Relaxed structures: I-4 Cu2ZnSnSe4(001) on P4mm PbTiO3(100)

2 cells of Cu2ZnSnSe4(001) on 4 of PbTiO3(100), with [110] along [010]; the film is strained by +2.9% and −3.0% in the plane and +0.1% along its normal. The learned potential PET-MAD placed the film on the substrate, for up to three pairs of terminations. DFT then relaxed up to 6 Å on each side of the interface, with the rest of the substrate held and the rest of the film rigid, and the same atoms of each slab alone.

The interface (16 Cu, 60 O, 20 Pb, 32 Se, 8 Sn, 20 Ti and 8 Zn atoms), relaxed in r2SCAN+rVV10:
164
Lattice="7.7907 0 0 0 8.2659 0 0 0 56" pbc="T T F"
O 1.945 2.581 7.453
O 5.841 2.581 7.453
Pb 0.01 3.959 7.464
Pb 3.905 3.959 7.464
O 1.945 6.714 7.453
O 5.841 6.714 7.453
Pb 0.01 8.092 7.464
Pb 3.905 8.092 7.464
O 1.941 0.439 9.314
O 5.837 0.439 9.314
Ti 1.952 2.214 9.301
Ti 5.847 2.214 9.301
O 3.893 2.579 9.333
O 7.788 2.579 9.333
O 1.941 4.572 9.314
O 5.837 4.572 9.314
Ti 1.952 6.347 9.301
Ti 5.847 6.347 9.301
O 3.893 6.712 9.333
O 7.788 6.712 9.333
O 1.944 2.558 11.305
O 5.839 2.558 11.305
Pb 0.008 4.118 11.329
Pb 3.903 4.118 11.329
O 1.944 6.691 11.305
O 5.839 6.691 11.305
Pb 0.008 8.251 11.329
Pb 3.903 8.251 11.329
O 1.948 0.443 13.239
O 5.843 0.443 13.239
Ti 1.948 2.231 13.239
Ti 5.843 2.231 13.239
O 0 2.542 13.239
O 3.895 2.542 13.239
O 1.948 4.576 13.239
O 5.843 4.576 13.239
Ti 1.948 6.364 13.239
Ti 5.843 6.364 13.239
O 0 6.676 13.239
O 3.895 6.676 13.239
Pb 0 0.016 15.186
Pb 3.895 0.016 15.186
O 1.948 2.542 15.186
O 5.843 2.542 15.186
Pb 0 4.149 15.186
Pb 3.895 4.149 15.186
O 1.948 6.676 15.186
O 5.843 6.676 15.186
O 1.948 0.443 17.134
O 5.843 0.443 17.134
Ti 1.948 2.231 17.134
Ti 5.843 2.231 17.134
O 0 2.542 17.134
O 3.895 2.542 17.134
O 1.948 4.576 17.134
O 5.843 4.576 17.134
Ti 1.948 6.364 17.134
Ti 5.843 6.364 17.134
O 0 6.676 17.134
O 3.895 6.676 17.134
Pb 0 0.016 19.082
Pb 3.895 0.016 19.082
O 1.948 2.542 19.082
O 5.843 2.542 19.082
Pb 0 4.149 19.082
Pb 3.895 4.149 19.082
O 1.948 6.676 19.082
O 5.843 6.676 19.082
O 1.942 0.461 21.024
Ti 1.964 2.243 21.019
Ti 5.847 2.276 21.03
O 0.001 2.546 21
O 1.948 4.575 21.015
O 5.838 4.562 21.002
Ti 1.959 6.347 21.018
Ti 5.85 6.33 21.019
O 3.899 6.678 21.044
O 7.785 6.671 20.978
O 5.849 0.479 21.064
O 3.891 2.521 21.056
Pb 0.004 0.086 22.864
Pb 4.023 0.093 22.931
O 1.845 2.509 23.002
O 5.902 2.579 22.989
Pb 0.04 4.203 22.985
O 1.854 6.649 22.96
O 5.897 6.645 22.969
Pb 3.898 4.17 23.186
O 1.767 0.347 24.816
O 6.048 0.456 24.76
O 3.874 2.292 24.821
Ti 2.104 6.551 24.839
O 3.887 6.755 24.796
Ti 2.01 2.086 24.861
Ti 5.872 2.177 24.895
O 5.588 4.584 24.935
Ti 5.865 6.339 24.894
O 2.061 4.649 24.971
O 0.008 2.848 25.062
O 7.745 6.177 25.089
Sn 0.542 4.514 26.439
Cu 5.809 4.615 27.279
Se 5.722 2.34 27.529
Se 1.862 2.47 27.532
Se 1.77 6.75 27.498
Se 5.695 6.914 27.485
Cu 7.593 6.171 28.74
Zn 3.741 6.521 28.846
Zn 7.684 2.066 28.921
Cu 3.802 2.526 28.896
Se 7.54 0.043 30.247
Se 3.84 0.412 30.185
Se 0 4.278 30.228
Se 3.651 4.499 30.264
Sn 1.814 0.283 31.743
Cu 5.677 0.294 31.735
Sn 5.735 4.42 31.749
Cu 1.801 4.425 31.782
Se 5.739 2.24 33.166
Se 1.786 2.466 33.165
Se 1.844 6.372 33.166
Se 5.682 6.599 33.165
Zn 3.763 2.355 34.589
Cu 7.658 2.351 34.592
Cu 3.763 6.484 34.592
Zn 7.658 6.488 34.589
Se 3.655 0.256 35.881
Se 7.753 0.316 35.886
Se 3.858 4.449 35.886
Se 7.55 4.389 35.881
Cu 1.812 0.284 37.416
Sn 5.702 0.286 37.424
Sn 1.807 4.419 37.424
Cu 5.707 4.417 37.416
Se 1.844 2.24 38.834
Se 5.682 2.466 38.833
Se 5.739 6.372 38.834
Se 1.786 6.599 38.833
Cu 3.763 2.351 40.26
Zn 7.658 2.355 40.257
Zn 3.763 6.488 40.257
Cu 7.658 6.484 40.26
Se 7.55 0.256 41.549
Se 3.655 4.389 41.549
Se 3.858 0.316 41.555
Se 7.753 4.449 41.555
Sn 1.807 0.286 43.092
Cu 5.707 0.284 43.084
Cu 1.812 4.417 43.084
Sn 5.702 4.419 43.092
Se 5.767 2.216 44.399
Se 5.652 6.63 44.413
Se 1.795 2.512 44.597
Se 1.88 6.334 44.581
Zn 3.888 2.44 45.918
Cu 7.591 2.435 45.941
Zn 7.509 6.354 45.933
Cu 3.948 6.511 46.142
Cu 1.773 7.639 46.649
Se 7.528 0.319 47.23
Se 6.948 4.349 47.276
Se 4.502 4.433 47.276
Se 3.709 0.45 47.386
Sn 5.613 7.277 48.514

The strained slab of I-4 Cu2ZnSnSe4(001) alone (16 Cu, 32 Se, 8 Sn and 8 Zn atoms), relaxed in r2SCAN+rVV10:
64
Lattice="7.7907 0 0 0 8.2659 0 0 0 35.84" pbc="T T F"
Sn 3.074 4.26 7.417
Cu 5.616 4.475 7.748
Se 5.676 2.205 7.831
Se 5.698 6.736 7.768
Se 1.885 2.065 7.861
Se 1.804 6.403 7.998
Zn 7.639 2.385 9.185
Cu 7.489 6.276 9.212
Zn 3.847 6.785 9.31
Cu 3.794 2.493 9.373
Se 7.609 0.164 10.527
Se 3.937 0.478 10.738
Se 0.051 4.377 10.671
Se 3.719 4.553 10.706
Sn 1.813 0.276 12.158
Cu 5.859 0.274 12.156
Cu 1.877 4.408 12.213
Sn 5.784 4.406 12.186
Se 5.8 2.233 13.602
Se 1.847 2.459 13.601
Se 1.905 6.365 13.602
Se 5.743 6.592 13.601
Zn 3.824 2.348 15.025
Cu 7.719 2.344 15.028
Cu 3.824 6.477 15.028
Zn 7.719 6.481 15.025
Se 3.716 0.249 16.317
Se 0.023 0.309 16.323
Se 3.919 4.442 16.323
Se 7.611 4.382 16.317
Cu 1.873 0.278 17.852
Sn 5.763 0.28 17.86
Sn 1.868 4.412 17.86
Cu 5.768 4.41 17.852
Se 1.905 2.233 19.27
Se 5.743 2.459 19.269
Se 5.8 6.365 19.27
Se 1.847 6.592 19.269
Cu 3.824 2.344 20.697
Zn 7.719 2.348 20.693
Zn 3.824 6.481 20.693
Cu 7.719 6.477 20.697
Se 7.611 0.249 21.985
Se 3.919 0.309 21.991
Se 0.023 4.442 21.991
Se 3.716 4.382 21.985
Sn 1.868 0.28 23.529
Cu 5.768 0.278 23.521
Cu 1.873 4.41 23.521
Sn 5.763 4.412 23.529
Se 5.828 2.209 24.835
Se 5.713 6.623 24.849
Se 1.856 2.506 25.034
Se 1.941 6.327 25.017
Zn 3.949 2.433 26.355
Cu 7.652 2.429 26.377
Zn 7.57 6.348 26.369
Cu 4.009 6.504 26.578
Cu 1.834 7.632 27.086
Se 7.589 0.312 27.666
Se 7.009 4.342 27.712
Se 4.563 4.426 27.713
Se 3.77 0.443 27.822
Sn 5.675 7.27 28.95

The interface (16 Cu, 60 O, 20 Pb, 32 Se, 8 Sn, 20 Ti and 8 Zn atoms), relaxed in r2SCAN+rVV10:
164
Lattice="7.7907 0 0 0 8.2659 0 0 0 53.76" pbc="T T F"
O 1.945 2.581 6.844
O 5.841 2.581 6.844
O 1.945 6.714 6.844
O 5.841 6.714 6.844
Pb 0.01 3.959 6.856
Pb 3.905 3.959 6.856
Pb 0.01 8.092 6.856
Pb 3.905 8.092 6.856
O 1.941 0.439 8.705
O 5.837 0.439 8.705
Ti 1.952 2.214 8.692
Ti 5.847 2.214 8.692
O 3.893 2.579 8.724
O 7.788 2.579 8.724
O 1.941 4.572 8.705
O 5.837 4.572 8.705
Ti 1.952 6.347 8.692
Ti 5.847 6.347 8.692
O 3.893 6.712 8.724
O 7.788 6.712 8.724
O 1.944 2.558 10.696
O 5.839 2.558 10.696
Pb 0.008 4.118 10.72
Pb 3.903 4.118 10.72
O 1.944 6.691 10.696
O 5.839 6.691 10.696
Pb 0.008 8.251 10.72
Pb 3.903 8.251 10.72
O 1.948 0.443 12.63
O 5.843 0.443 12.63
Ti 1.948 2.231 12.63
Ti 5.843 2.231 12.63
O 0 2.542 12.63
O 3.895 2.542 12.63
O 1.948 4.576 12.63
O 5.843 4.576 12.63
Ti 1.948 6.364 12.63
Ti 5.843 6.364 12.63
O 0 6.676 12.63
O 3.895 6.676 12.63
Pb 0 0.016 14.578
Pb 3.895 0.016 14.578
O 1.948 2.542 14.578
O 5.843 2.542 14.578
Pb 0 4.149 14.578
Pb 3.895 4.149 14.578
O 1.948 6.676 14.578
O 5.843 6.676 14.578
O 1.948 0.443 16.526
O 5.843 0.443 16.526
Ti 1.948 2.231 16.526
Ti 5.843 2.231 16.526
O 0 2.542 16.526
O 3.895 2.542 16.526
O 1.948 4.576 16.526
O 5.843 4.576 16.526
Ti 1.948 6.364 16.526
Ti 5.843 6.364 16.526
O 0 6.676 16.526
O 3.895 6.676 16.526
Pb 0 0.016 18.473
Pb 3.895 0.016 18.473
O 1.948 2.542 18.473
O 5.843 2.542 18.473
Pb 0 4.149 18.473
Pb 3.895 4.149 18.473
O 1.948 6.676 18.473
O 5.843 6.676 18.473
O 5.845 0.446 20.405
O 1.942 0.463 20.423
Ti 1.969 2.242 20.408
Ti 5.849 2.216 20.409
O 3.9 2.549 20.438
O 7.787 2.543 20.392
O 1.929 4.579 20.403
O 5.856 4.593 20.433
Ti 1.961 6.352 20.402
Ti 5.85 6.381 20.41
O 3.887 6.642 20.433
O 0 6.682 20.38
Pb 0.06 0.084 22.331
Pb 0.01 4.216 22.322
O 5.892 2.527 22.385
O 1.874 2.558 22.366
Pb 4.051 4.246 22.437
O 1.828 6.625 22.377
O 5.904 6.658 22.363
Pb 3.87 0.036 22.503
O 5.627 0.369 24.195
O 2.113 0.534 24.237
Ti 2.111 2.37 24.225
O 1.777 4.509 24.23
O 6.04 4.658 24.246
Ti 1.996 6.252 24.244
O 3.844 6.465 24.223
Ti 5.885 2.106 24.268
O 3.913 2.628 24.264
Ti 5.926 6.473 24.272
O 7.732 2.069 24.511
O 7.787 6.966 24.459
Zn 0.641 0.38 25.606
Cu 5.751 4.55 26.2
Se 1.586 2.616 26.895
Se 1.839 6.831 26.93
Se 5.778 2.375 26.973
Se 5.5 6.745 26.95
Sn 3.633 2.433 28.363
Sn 7.579 6.504 28.413
Cu 7.616 2.385 28.51
Cu 3.651 6.634 28.495
Se 3.647 4.62 29.808
Se 3.739 0.32 29.88
Se 7.559 0.419 29.861
Se 7.641 4.364 29.878
Zn 5.618 4.512 31.25
Zn 1.746 0.376 31.273
Cu 5.657 0.375 31.3
Cu 1.773 4.508 31.29
Se 5.541 2.412 32.565
Se 1.848 2.472 32.57
Se 1.645 6.544 32.565
Se 5.743 6.605 32.57
Cu 3.698 2.44 34.1
Sn 7.588 2.442 34.108
Sn 3.693 6.575 34.108
Cu 7.593 6.573 34.1
Se 7.625 0.262 35.517
Se 3.672 0.489 35.516
Se 3.73 4.395 35.517
Se 7.568 4.622 35.516
Cu 1.753 0.374 36.944
Zn 5.648 0.378 36.94
Zn 1.753 4.511 36.94
Cu 5.649 4.507 36.944
Se 1.645 2.412 38.233
Se 5.743 2.472 38.238
Se 5.541 6.544 38.233
Se 1.848 6.605 38.238
Sn 3.693 2.442 39.776
Cu 7.593 2.44 39.768
Cu 3.698 6.573 39.768
Sn 7.588 6.575 39.776
Se 3.73 0.262 41.185
Se 7.568 0.489 41.184
Se 7.625 4.395 41.185
Se 3.672 4.622 41.184
Zn 1.753 0.378 42.608
Cu 5.649 0.374 42.612
Cu 1.753 4.507 42.612
Zn 5.648 4.511 42.608
Se 5.383 2.412 43.847
Se 1.724 2.482 43.927
Se 1.773 6.537 43.925
Se 5.902 6.608 43.852
Sn 7.392 2.253 45.407
Sn 3.889 6.766 45.41
Cu 3.539 2.5 45.528
Cu 7.752 6.51 45.527
Zn 1.742 4.525 46.76
Se 7.332 0.199 46.932
Cu 1.752 0.373 46.923
Se 3.963 0.553 46.934
Se 7.289 4.45 46.85
Se 3.986 4.569 46.852

The strained slab of I-4 Cu2ZnSnSe4(001) alone (16 Cu, 32 Se, 8 Sn and 8 Zn atoms), relaxed in r2SCAN+rVV10:
64
Lattice="7.7907 0 0 0 8.2659 0 0 0 33.6" pbc="T T F"
Cu 5.637 4.529 6.702
Se 5.783 2.286 6.775
Se 5.498 6.769 6.78
Se 1.786 2.766 6.867
Se 1.716 6.503 6.898
Zn 1.508 0.51 7.137
Cu 7.647 2.358 8.319
Cu 3.687 6.592 8.349
Sn 3.858 2.545 8.414
Sn 7.416 6.441 8.413
Se 3.716 0.314 9.791
Se 7.554 0.42 9.798
Se 7.619 4.305 9.86
Se 3.662 4.692 9.86
Zn 1.749 0.38 11.236
Cu 5.622 0.377 11.247
Cu 1.742 4.508 11.268
Zn 5.64 4.512 11.267
Se 5.539 2.414 12.543
Se 1.847 2.474 12.549
Se 1.644 6.547 12.543
Se 5.742 6.607 12.549
Cu 3.696 2.443 14.078
Sn 7.586 2.445 14.086
Sn 3.691 6.578 14.086
Cu 7.592 6.576 14.078
Se 7.623 0.265 15.495
Se 3.671 0.491 15.495
Se 3.728 4.398 15.495
Se 7.566 4.624 15.495
Cu 1.752 0.377 16.922
Zn 5.647 0.38 16.919
Zn 1.751 4.513 16.919
Cu 5.647 4.51 16.922
Se 1.644 2.414 18.211
Se 5.742 2.474 18.216
Se 5.539 6.547 18.211
Se 1.847 6.607 18.216
Cu 7.592 2.443 19.746
Cu 3.696 6.576 19.746
Sn 3.691 2.445 19.754
Sn 7.586 6.578 19.754
Se 3.728 0.265 21.163
Se 7.566 0.491 21.163
Se 7.623 4.398 21.163
Se 3.671 4.624 21.163
Zn 1.751 0.38 22.587
Cu 5.647 0.377 22.59
Cu 1.752 4.51 22.59
Zn 5.647 4.513 22.587
Se 5.381 2.415 23.826
Se 5.901 6.611 23.83
Se 1.722 2.484 23.905
Se 1.772 6.539 23.903
Sn 7.39 2.256 25.385
Sn 3.888 6.768 25.388
Cu 3.538 2.502 25.506
Cu 7.751 6.513 25.505
Zn 1.74 4.527 26.738
Se 7.288 4.452 26.829
Se 3.984 4.572 26.831
Se 7.331 0.201 26.91
Cu 1.75 0.376 26.901
Se 3.962 0.556 26.913

The interface (16 Cu, 60 O, 20 Pb, 32 Se, 8 Sn, 20 Ti and 8 Zn atoms), relaxed in r2SCAN+rVV10:
164
Lattice="7.7907 0 0 0 8.2659 0 0 0 56" pbc="T T F"
O 0.003 2.51 7.278
O 3.898 2.51 7.278
O 0.003 6.643 7.278
O 3.898 6.643 7.278
O 1.948 0.468 7.388
O 5.844 0.468 7.388
O 1.948 4.601 7.388
O 5.844 4.601 7.388
Ti 1.945 2.236 7.467
Ti 5.841 2.236 7.467
Ti 1.945 6.369 7.467
Ti 5.841 6.369 7.467
Pb 0 0.076 9.131
Pb 3.895 0.076 9.131
Pb 0 4.209 9.131
Pb 3.895 4.209 9.131
O 1.948 2.512 9.276
O 5.843 2.512 9.276
O 1.948 6.645 9.276
O 5.843 6.645 9.276
O 1.946 0.462 11.242
O 5.841 0.462 11.242
O 0.001 2.549 11.239
O 3.896 2.549 11.239
O 1.946 4.594 11.242
O 5.841 4.594 11.242
O 0.001 6.682 11.239
O 3.896 6.682 11.239
Ti 1.941 2.227 11.262
Ti 5.837 2.227 11.262
Ti 1.941 6.36 11.262
Ti 5.837 6.36 11.262
Pb 0 0.016 13.175
Pb 3.895 0.016 13.175
O 1.948 2.542 13.175
O 5.843 2.542 13.175
Pb 0 4.149 13.175
Pb 3.895 4.149 13.175
O 1.948 6.676 13.175
O 5.843 6.676 13.175
O 1.948 0.443 15.123
O 5.843 0.443 15.123
Ti 1.948 2.231 15.123
Ti 5.843 2.231 15.123
O 0 2.542 15.123
O 3.895 2.542 15.123
O 1.948 4.576 15.123
O 5.843 4.576 15.123
Ti 1.948 6.364 15.123
Ti 5.843 6.364 15.123
O 0 6.676 15.123
O 3.895 6.676 15.123
Pb 0 0.016 17.071
Pb 3.895 0.016 17.071
O 1.948 2.542 17.071
O 5.843 2.542 17.071
Pb 0 4.149 17.071
Pb 3.895 4.149 17.071
O 1.948 6.676 17.071
O 5.843 6.676 17.071
O 1.948 0.443 19.018
O 5.843 0.443 19.018
Ti 1.948 2.231 19.018
Ti 5.843 2.231 19.018
O 0 2.542 19.018
O 3.895 2.542 19.018
O 1.948 4.576 19.018
O 5.843 4.576 19.018
Ti 1.948 6.364 19.018
Ti 5.843 6.364 19.018
O 0 6.676 19.018
O 3.895 6.676 19.018
O 1.919 2.569 20.938
O 5.848 2.589 20.93
Pb 3.906 4.14 20.933
Pb 0.051 4.156 20.936
O 1.943 6.652 20.983
O 5.838 6.659 20.977
Pb 0.01 8.24 20.959
Pb 3.945 8.245 20.956
O 3.889 2.559 22.804
O 5.792 0.434 22.855
Ti 1.992 2.181 22.918
Ti 5.916 2.243 22.871
O 0.006 2.505 22.913
O 1.861 4.604 22.949
Ti 2.009 6.382 22.938
O 1.949 0.381 22.976
O 5.866 4.57 23.04
Ti 5.868 6.366 23.005
O 3.886 6.626 22.974
O 0.005 6.746 22.951
O 5.674 2.372 24.737
O 1.997 2.565 24.734
Pb 4.271 0.367 24.813
Pb 4.032 3.975 24.786
Pb 0.108 8.256 24.81
Pb 0.218 4.036 24.851
O 5.881 6.831 24.862
O 1.773 6.543 24.987
Sn 2.626 6.45 26.858
Cu 5.279 6.468 26.896
Se 5.488 4.274 27.645
Se 5.516 0.412 27.677
Se 1.645 0.363 27.806
Se 1.702 4.235 27.773
Zn 7.419 4.491 29.046
Cu 7.416 0.178 29.07
Zn 3.666 0.405 29.211
Cu 3.678 4.431 29.203
Se 7.403 2.283 30.368
Se 3.51 6.489 30.485
Se 7.626 6.484 30.483
Se 3.752 2.438 30.554
Sn 1.633 2.327 31.975
Cu 5.65 2.323 31.994
Cu 1.677 6.459 32.009
Sn 5.565 6.46 31.99
Se 1.712 0.148 33.414
Se 5.549 0.374 33.414
Se 5.607 4.281 33.414
Se 1.654 4.508 33.414
Cu 3.631 0.26 34.841
Zn 7.525 0.263 34.838
Zn 3.63 4.396 34.838
Cu 7.526 4.393 34.841
Se 3.522 2.297 36.13
Se 7.621 2.357 36.135
Se 7.418 6.43 36.13
Se 3.725 6.49 36.135
Cu 1.68 2.326 37.665
Sn 5.57 2.328 37.673
Sn 1.674 6.461 37.673
Cu 5.575 6.459 37.665
Se 5.607 0.148 39.082
Se 1.654 0.374 39.082
Se 1.712 4.281 39.082
Se 5.549 4.508 39.082
Zn 3.63 0.263 40.506
Cu 7.526 0.26 40.509
Cu 3.631 4.393 40.509
Zn 7.525 4.396 40.506
Se 7.418 2.297 41.798
Se 3.725 2.357 41.803
Se 3.522 6.43 41.798
Se 7.621 6.49 41.803
Sn 1.674 2.328 43.341
Cu 5.575 2.326 43.333
Cu 1.68 6.459 43.333
Sn 5.57 6.461 43.341
Se 5.634 4.258 44.648
Se 5.519 0.406 44.661
Se 1.748 0.11 44.83
Se 1.663 4.554 44.846
Zn 7.376 0.13 46.181
Zn 3.755 4.481 46.167
Cu 7.458 4.477 46.189
Cu 3.815 0.287 46.391
Cu 1.64 1.414 46.898
Se 7.395 2.361 47.478
Se 6.816 6.391 47.525
Se 4.37 6.474 47.525
Se 3.576 2.492 47.635
Sn 5.481 1.052 48.763
